Relaxed structures from a DFT study of Mg on Si's site at the 30° Shockley partial in Si (Fd-3m)

They can include metastable forms and reference structures, such as a clean host or a free molecule. Learned potentials proposed many of the starting structures, and made any amorphous part.

The defect in the dipole's cell (MgSi575), relaxed in r2SCAN:
576
Lattice="20.5541 -18.8822 0.9265 19.5229 18.8822 -0.7957 0 0 15.3992" pbc="T T T"
Si 11.988 9.03 -0.31
Si 27.566 9.826 -0.266
Si 25.382 6.672 -0.183
Si 25.361 9.021 -0.186
Si 14.228 9.812 -0.192
Si 14.254 12.18 -0.162
Si 21.019 2.741 -0.055
Si 16.55 3.533 -0.088
Si 23.227 3.53 -0.085
Si 16.498 5.889 -0.149
Si 23.172 5.883 -0.131
Si 18.724 6.668 -0.124
Si 18.704 9.025 -0.133
Si 20.928 9.806 -0.133
Si 20.936 12.163 -0.099
Si 23.156 12.949 -0.129
Si 16.496 12.956 -0.101
Si 23.193 15.305 -0.061
Si 16.555 15.317 -0.024
Si 18.8 16.108 -0.008
Si 12.379 -0.41 0.14
Si 14.551 0.389 0.065
Si 25.756 -2.748 0.213
Si 12.421 -2.777 0.265
Si 28.067 -6.722 0.397
Si 10.286 -6.033 0.435
Si 10.282 -3.725 0.436
Si 8.046 -6.725 0.556
Si 30.269 -5.946 0.594
Si 5.876 -2.773 0.673
Si 5.952 -0.393 0.851
Si 3.787 0.408 0.945
Si 32.763 -2.614 0.987
Si 39.552 -0.407 1.076
Si 37.362 0.403 1.132
Si 4.062 2.762 1.166
Si 6.33 3.526 1.246
Si 32.927 -0.311 1.326
Si 6.373 5.889 1.321
Si 33.126 3.616 1.436
Si 33.136 5.953 1.48
Si 8.623 6.64 1.523
Si 30.918 2.877 1.643
Si 28.701 6.719 1.603
Si 28.687 9.057 1.629
Si 10.885 9.803 1.614
Si 9.185 -0.624 1.717
Si 10.949 2.694 1.681
Si 13.135 5.878 1.684
Si 26.506 5.898 1.729
Si 15.354 9.031 1.745
Si 24.251 9.8 1.748
Si 24.353 2.743 1.837
Si 13.173 3.516 1.762
Si 26.551 3.543 1.769
Si 19.841 5.882 1.809
Si 15.365 6.669 1.762
Si 22.059 6.664 1.795
Si 22.036 9.017 1.788
Si 17.587 9.811 1.789
Si 24.251 12.149 1.777
Si 17.605 12.17 1.824
Si 19.834 12.954 1.836
Si 28.897 -0.395 1.871
Si 24.481 0.388 1.914
Si 17.679 2.745 1.859
Si 19.897 3.527 1.86
Si 19.887 15.311 1.911
Si 22.112 16.108 1.888
Si 15.596 -0.399 2.038
Si 22.275 -0.4 1.963
Si 11.245 0.368 2.036
Si 17.802 0.393 1.997
Si 17.963 -16.109 2.101
Si 20.189 -15.318 2.082
Si 20.175 -3.535 2.104
Si 15.723 -2.752 2.124
Si 22.392 -2.753 2.102
Si 20.238 -12.96 2.153
Si 15.824 -12.151 2.206
Si 22.467 -12.18 2.169
Si 15.821 -9.803 2.23
Si 22.482 -9.82 2.197
Si 18.037 -9.022 2.192
Si 24.714 -9.047 2.242
Si 18.014 -6.67 2.177
Si 24.702 -6.684 2.218
Si 13.569 -5.903 2.242
Si 20.231 -5.889 2.165
Si 13.525 -3.551 2.191
Si 26.92 -3.551 2.171
Si 11.386 -9.062 2.348
Si 26.938 -5.915 2.293
Si 9.167 -2.883 2.328
Si 30.934 0.617 2.26
Si 29.198 -9.861 2.405
Si 11.373 -6.724 2.371
Si 29.098 -2.685 2.429
Si 31.456 -6.713 2.488
Si 6.94 -5.956 2.5
Si 6.959 -3.617 2.548
Si 33.698 -5.91 2.683
Si 7.255 0.364 2.7
Si 33.836 -3.546 2.805
Si 36.075 -2.773 2.877
Si 2.718 -0.406 2.864
Si 0.528 0.4 2.92
Si 36.314 -0.412 3.064
Si 34.17 0.442 3.178
Si 7.476 2.704 3.154
Si 34.218 2.806 3.328
Si 32.029 6.721 3.424
Si 9.746 3.429 3.539
Si 29.8 3.718 3.532
Si 9.752 5.819 3.482
Si 29.79 6.028 3.538
Si 11.992 6.629 3.593
Si 12 9.003 3.557
Si 27.58 9.812 3.582
Si 14.316 2.737 3.728
Si 27.667 2.759 3.684
Si 16.492 5.885 3.702
Si 23.182 5.882 3.716
Si 18.718 6.667 3.726
Si 25.393 6.674 3.661
Si 18.703 9.025 3.716
Si 25.366 9.025 3.661
Si 14.232 9.808 3.665
Si 20.927 9.808 3.716
Si 14.254 12.178 3.692
Si 20.942 12.166 3.749
Si 23.164 12.953 3.718
Si 27.731 0.377 3.8
Si 21.027 2.743 3.792
Si 16.541 3.528 3.764
Si 23.236 3.528 3.761
Si 16.499 12.951 3.759
Si 23.214 15.31 3.784
Si 18.956 -0.394 3.911
Si 25.549 -0.41 3.871
Si 14.437 0.387 3.945
Si 21.161 0.39 3.884
Si 16.592 15.309 3.863
Si 18.817 16.107 3.867
Si 21.275 -16.114 4
Si 23.517 -15.322 4.024
Si 16.846 -3.538 4.048
Si 23.526 -3.547 4.044
Si 19.054 -2.748 4.018
Si 12.224 -0.427 4.046
Si 16.9 -15.293 4.053
Si 23.574 -12.962 4.097
Si 16.924 -12.942 4.115
Si 19.142 -12.163 4.088
Si 19.145 -9.808 4.115
Si 21.368 -9.031 4.118
Si 21.346 -6.675 4.1
Si 16.901 -5.89 4.103
Si 23.572 -5.902 4.126
Si 12.411 -2.773 4.121
Si 25.754 -2.757 4.079
Si 25.816 -12.19 4.163
Si 12.507 -9.83 4.244
Si 25.841 -9.822 4.182
Si 14.712 -9.025 4.164
Si 14.691 -6.677 4.155
Si 28.094 -6.666 4.249
Si 28.083 -9.047 4.302
Si 10.242 -5.913 4.292
Si 10.222 -3.552 4.299
Si 30.391 -3.475 4.292
Si 8.043 -6.724 4.407
Si 30.34 -5.866 4.364
Si 5.917 -2.792 4.515
Si 6.132 -0.43 4.639
Si 32.667 -2.724 4.687
Si 30.948 0.617 4.713
Si 3.924 0.392 4.75
Si 33.003 -0.388 5.041
Si 39.506 -0.406 4.972
Si 37.317 0.404 5.042
Si 4.083 2.756 5.006
Si 6.345 3.519 5.079
Si 6.384 5.887 5.162
Si 33.136 3.631 5.266
Si 33.139 5.965 5.33
Si 30.938 2.87 5.367
Si 8.63 6.644 5.367
Si 10.877 9.834 5.442
Si 10.922 2.679 5.548
Si 13.129 5.86 5.546
Si 28.698 6.724 5.5
Si 28.686 9.061 5.501
Si 13.159 3.495 5.622
Si 26.548 3.537 5.614
Si 26.503 5.895 5.578
Si 15.361 6.659 5.615
Si 22.059 6.665 5.639
Si 15.355 9.023 5.598
Si 22.034 9.018 5.635
Si 17.589 9.803 5.643
Si 24.248 9.802 5.594
Si 24.246 12.149 5.63
Si 29 -0.362 5.67
Si 17.682 2.748 5.704
Si 24.35 2.741 5.689
Si 19.897 3.53 5.705
Si 19.842 5.884 5.655
Si 17.61 12.161 5.676
Si 19.841 12.95 5.686
Si 22.133 16.108 5.737
Si 15.629 -0.399 5.841
Si 22.257 -0.403 5.834
Si 17.824 0.395 5.815
Si 24.46 0.385 5.802
Si 19.911 15.307 5.767
Si 20.188 -15.314 5.942
Si 17.961 -16.108 5.964
Si 20.237 -12.956 6.007
Si 22.467 -12.172 6.022
Si 22.486 -9.812 6.047
Si 18.037 -9.021 6.044
Si 18.011 -6.669 6.031
Si 20.228 -5.889 6.018
Si 13.529 -3.554 6.037
Si 20.175 -3.535 5.953
Si 26.929 -3.517 6.037
Si 15.724 -2.753 5.963
Si 22.393 -2.754 5.953
Si 11.088 0.348 5.988
Si 15.828 -12.147 6.053
Si 15.822 -9.8 6.081
Si 24.72 -9.034 6.095
Si 24.714 -6.671 6.067
Si 13.573 -5.906 6.084
Si 26.951 -5.885 6.143
Si 29.165 -2.691 6.121
Si 11.386 -9.065 6.173
Si 11.376 -6.728 6.171
Si 29.202 -9.855 6.255
Si 31.449 -6.664 6.338
Si 9.141 -2.872 6.306
Si 6.933 -5.958 6.355
Si 6.942 -3.621 6.427
Si 33.693 -5.898 6.538
Si 33.741 -3.529 6.637
Si 36.005 -2.763 6.7
Si 2.783 -0.405 6.665
Si 0.592 0.401 6.735
Si 7.091 0.394 6.654
Si 36.16 -0.397 6.946
Si 9.141 -0.621 6.963
Si 7.447 2.724 7.024
Si 33.952 0.428 7.058
Si 34.162 2.79 7.173
Si 9.745 5.83 7.335
Si 32.028 6.726 7.275
Si 9.732 3.441 7.395
Si 29.853 3.552 7.369
Si 29.83 5.912 7.381
Si 11.983 6.649 7.437
Si 11.99 9.031 7.397
Si 27.565 9.827 7.431
Si 27.663 2.769 7.535
Si 25.379 6.677 7.504
Si 25.359 9.025 7.505
Si 14.23 9.812 7.511
Si 14.253 12.18 7.541
Si 27.852 0.422 7.605
Si 14.332 2.733 7.577
Si 21.017 2.742 7.638
Si 16.55 3.533 7.614
Si 23.225 3.529 7.607
Si 16.499 5.89 7.554
Si 23.172 5.883 7.563
Si 18.725 6.667 7.578
Si 18.705 9.024 7.57
Si 20.929 9.805 7.569
Si 20.937 12.162 7.604
Si 23.157 12.948 7.573
Si 16.497 12.954 7.601
Si 23.2 15.304 7.644
Si 25.64 -0.396 7.706
Si 21.117 0.388 7.738
Si 16.558 15.314 7.683
Si 18.802 16.107 7.698
Si 21.293 -16.112 7.846
Si 12.379 -0.411 7.839
Si 18.913 -0.396 7.767
Si 14.552 0.387 7.766
Si 16.864 -15.312 7.906
Si 23.532 -15.322 7.866
Si 23.582 -12.962 7.941
Si 19.132 -12.17 7.939
Si 21.353 -6.673 7.948
Si 16.833 -3.535 7.895
Si 23.531 -3.536 7.893
Si 19.038 -2.749 7.862
Si 25.759 -2.747 7.925
Si 16.909 -12.954 7.966
Si 25.824 -12.193 8.007
Si 19.144 -9.813 7.964
Si 25.844 -9.823 8.03
Si 14.705 -9.028 8.016
Si 21.368 -9.031 7.968
Si 14.679 -6.679 8.008
Si 16.889 -5.889 7.954
Si 23.579 -5.894 7.974
Si 12.421 -2.777 7.964
Si 12.491 -9.811 8.096
Si 28.088 -6.66 8.103
Si 10.286 -6.032 8.134
Si 10.282 -3.725 8.135
Si 30.336 -3.446 8.125
Si 28.083 -9.041 8.151
Si 30.323 -5.836 8.22
Si 8.046 -6.724 8.254
Si 5.882 -2.773 8.376
Si 32.6 -2.714 8.555
Si 5.955 -0.392 8.552
Si 3.791 0.41 8.647
Si 39.552 -0.406 8.777
Si 37.36 0.399 8.835
Si 4.066 2.765 8.866
Si 6.333 3.531 8.946
Si 32.825 -0.371 8.993
Si 6.376 5.895 9.021
Si 33.117 3.615 9.136
Si 33.133 5.953 9.18
Si 8.625 6.648 9.221
Si 30.907 2.883 9.341
Si 28.698 6.724 9.301
Si 28.686 9.061 9.328
Si 10.871 9.846 9.294
Si 9.186 -0.624 9.418
Si 10.95 2.694 9.381
Si 26.534 3.571 9.449
Si 13.136 5.878 9.385
Si 26.497 5.916 9.416
Si 24.253 9.798 9.447
Si 24.345 2.749 9.53
Si 13.174 3.515 9.463
Si 19.843 5.88 9.508
Si 15.365 6.671 9.464
Si 22.061 6.662 9.493
Si 15.351 9.035 9.451
Si 22.038 9.015 9.487
Si 17.585 9.811 9.492
Si 24.253 12.147 9.477
Si 17.598 12.171 9.529
Si 19.831 12.953 9.539
Si 28.83 -0.367 9.613
Si 24.463 0.394 9.606
Si 17.681 2.744 9.559
Si 19.898 3.526 9.559
Si 19.888 15.31 9.612
Si 22.114 16.107 9.59
Si 15.599 -0.4 9.738
Si 22.261 -0.398 9.653
Si 11.247 0.368 9.736
Si 17.804 0.392 9.695
Si 17.964 -16.113 9.802
Si 20.19 -15.317 9.783
Si 20.159 -3.536 9.793
Si 15.725 -2.752 9.824
Si 22.369 -2.752 9.784
Si 20.239 -12.96 9.853
Si 15.821 -12.153 9.906
Si 22.468 -12.177 9.869
Si 15.819 -9.804 9.929
Si 22.484 -9.818 9.896
Si 18.035 -9.024 9.891
Si 24.717 -9.039 9.943
Si 18.012 -6.672 9.876
Si 24.705 -6.677 9.917
Si 13.569 -5.902 9.942
Si 20.228 -5.89 9.863
Si 13.526 -3.549 9.89
Si 26.896 -3.524 9.893
Si 30.89 0.625 9.95
Si 11.385 -9.057 10.048
Si 26.936 -5.888 9.996
Si 9.171 -2.884 10.029
Si 29.121 -2.699 9.962
Si 29.198 -9.851 10.107
Si 11.373 -6.721 10.071
Si 31.439 -6.649 10.193
Si 6.941 -5.957 10.2
Si 6.963 -3.618 10.25
Si 33.69 -5.9 10.386
Si 7.258 0.365 10.4
Si 33.73 -3.536 10.477
Si 36.005 -2.771 10.54
Si 2.719 -0.407 10.563
Si 0.529 0.4 10.619
Si 36.285 -0.416 10.753
Si 34.117 0.383 10.851
Si 7.477 2.705 10.853
Si 34.196 2.767 11.013
Si 32.026 6.727 11.121
Si 9.747 3.432 11.237
Si 29.789 3.727 11.23
Si 9.751 5.823 11.179
Si 29.787 6.033 11.237
Si 11.988 9.026 11.242
Si 11.986 6.645 11.282
Si 27.581 9.812 11.283
Si 14.318 2.736 11.428
Si 27.633 2.814 11.369
Si 16.494 5.885 11.402
Si 23.182 5.883 11.415
Si 18.72 6.666 11.426
Si 25.392 6.677 11.362
Si 18.704 9.024 11.416
Si 25.367 9.026 11.362
Si 14.222 9.822 11.365
Si 20.929 9.806 11.416
Si 14.231 12.195 11.407
Si 20.943 12.164 11.449
Si 23.166 12.95 11.418
Si 27.653 0.467 11.461
Si 21.027 2.742 11.492
Si 16.544 3.527 11.464
Si 23.235 3.529 11.461
Si 16.482 12.958 11.459
Si 16.546 15.317 11.535
Si 23.215 15.308 11.484
Si 18.956 -0.394 11.611
Si 25.505 -0.394 11.574
Si 14.44 0.386 11.646
Si 21.16 0.389 11.585
Si 18.788 16.107 11.55
Si 21.276 -16.114 11.7
Si 16.88 -15.312 11.749
Si 23.518 -15.321 11.724
Si 16.847 -3.537 11.748
Si 23.481 -3.543 11.725
Si 19.054 -2.748 11.717
Si 25.681 -2.748 11.75
Si 12.227 -0.427 11.746
Si 16.915 -12.956 11.813
Si 23.574 -12.962 11.796
Si 19.134 -12.171 11.786
Si 19.141 -9.815 11.813
Si 21.363 -9.035 11.816
Si 21.345 -6.678 11.798
Si 16.902 -5.889 11.803
Si 23.568 -5.899 11.824
Si 12.415 -2.773 11.822
Si 25.816 -12.188 11.862
Si 12.507 -9.826 11.942
Si 25.84 -9.82 11.882
Si 14.712 -9.024 11.864
Si 14.691 -6.676 11.854
Si 28.08 -9.039 12.002
Si 28.085 -6.658 11.951
Si 10.243 -5.912 11.993
Si 10.225 -3.552 12.001
Si 30.299 -3.423 11.963
Si 8.044 -6.724 12.108
Si 30.314 -5.817 12.08
Si 5.918 -2.792 12.215
Si 6.132 -0.43 12.338
Si 32.595 -2.729 12.399
Si 3.924 0.39 12.449
Si 30.92 0.62 12.4
Si 32.967 -0.398 12.748
Si 39.496 -0.408 12.662
Si 37.305 0.398 12.731
Si 4.082 2.754 12.704
Si 6.345 3.517 12.778
Si 6.382 5.884 12.86
Si 33.127 3.626 12.951
Si 33.137 5.96 13.022
Si 30.928 2.869 13.061
Si 8.628 6.643 13.064
Si 10.869 9.845 13.136
Si 10.921 2.681 13.246
Si 13.126 5.868 13.237
Si 28.697 6.724 13.202
Si 28.687 9.06 13.203
Si 28.913 -0.3 13.279
Si 13.158 3.5 13.317
Si 26.541 3.553 13.321
Si 26.499 5.904 13.286
Si 15.359 6.662 13.312
Si 22.061 6.663 13.341
Si 15.351 9.026 13.294
Si 22.036 9.016 13.336
Si 17.586 9.806 13.339
Si 24.251 9.798 13.298
Si 24.248 12.146 13.331
Si 17.685 2.746 13.405
Si 24.345 2.747 13.395
Si 19.901 3.528 13.407
Si 19.844 5.882 13.356
Si 17.606 12.167 13.371
Si 19.837 12.951 13.382
Si 22.122 16.107 13.428
Si 15.632 -0.4 13.543
Si 22.248 -0.401 13.541
Si 17.828 0.394 13.517
Si 24.444 0.393 13.509
Si 19.894 15.309 13.452
Si 20.182 -15.317 13.638
Si 17.955 -16.113 13.658
Si 20.233 -12.96 13.704
Si 22.462 -12.175 13.72
Si 22.481 -9.815 13.744
Si 18.037 -9.022 13.743
Si 18.012 -6.67 13.731
Si 20.229 -5.89 13.717
Si 13.533 -3.554 13.739
Si 20.172 -3.535 13.657
Si 26.847 -3.507 13.678
Si 15.73 -2.753 13.666
Si 22.386 -2.754 13.654
Si 28.987 -2.579 13.69
Si 11.088 0.349 13.687
Si 15.825 -12.15 13.75
Si 15.821 -9.802 13.779
Si 24.713 -9.038 13.793
Si 24.713 -6.672 13.765
Si 13.574 -5.906 13.784
Si 26.944 -5.878 13.843
Si 11.387 -9.064 13.873
Si 11.377 -6.728 13.872
Si 29.196 -9.857 13.954
Si 9.142 -2.872 14.006
Si 31.413 -6.651 14.062
Si 6.934 -5.959 14.055
Si 6.942 -3.622 14.127
Si 33.661 -5.881 14.26
Si 33.709 -3.506 14.365
Si 35.988 -2.757 14.392
Si 2.778 -0.406 14.361
Si 0.584 0.396 14.428
Si 7.09 0.394 14.353
Si 36.16 -0.394 14.641
Si 9.141 -0.62 14.661
Si 33.961 0.448 14.742
Si 7.447 2.724 14.723
Si 34.164 2.804 14.859
Si 9.744 5.83 15.033
Si 32.03 6.721 14.972
Si 9.731 3.441 15.093
Si 29.854 3.544 15.071
Si 29.832 5.907 15.082
Si 11.982 6.649 15.132
Si 27.662 2.765 15.239
Si 27.851 0.416 15.287
Si 14.331 2.736 15.274
Si 25.639 -0.397 15.407
Si 21.12 0.387 15.448
Si 21.285 -16.119 15.543
Si 18.915 -0.397 15.474
Si 16.867 -15.307 15.6
Si 23.523 -15.332 15.564
Si 23.57 -12.977 15.639
Si 19.133 -12.169 15.637
Si 21.354 -6.673 15.648
Si 16.838 -3.536 15.6
Si 23.53 -3.536 15.599
Mg 30.447 -3.398 15.609
Si 19.046 -2.75 15.571
Si 16.911 -12.951 15.664
Si 25.808 -12.216 15.706
Si 25.821 -9.856 15.727
Si 19.145 -9.812 15.664
Si 14.706 -9.03 15.715
Si 21.368 -9.031 15.667
Si 14.681 -6.68 15.707
Si 16.891 -5.889 15.654
Si 23.58 -5.894 15.673
Si 12.492 -9.815 15.794
Si 28.048 -9.085 15.85
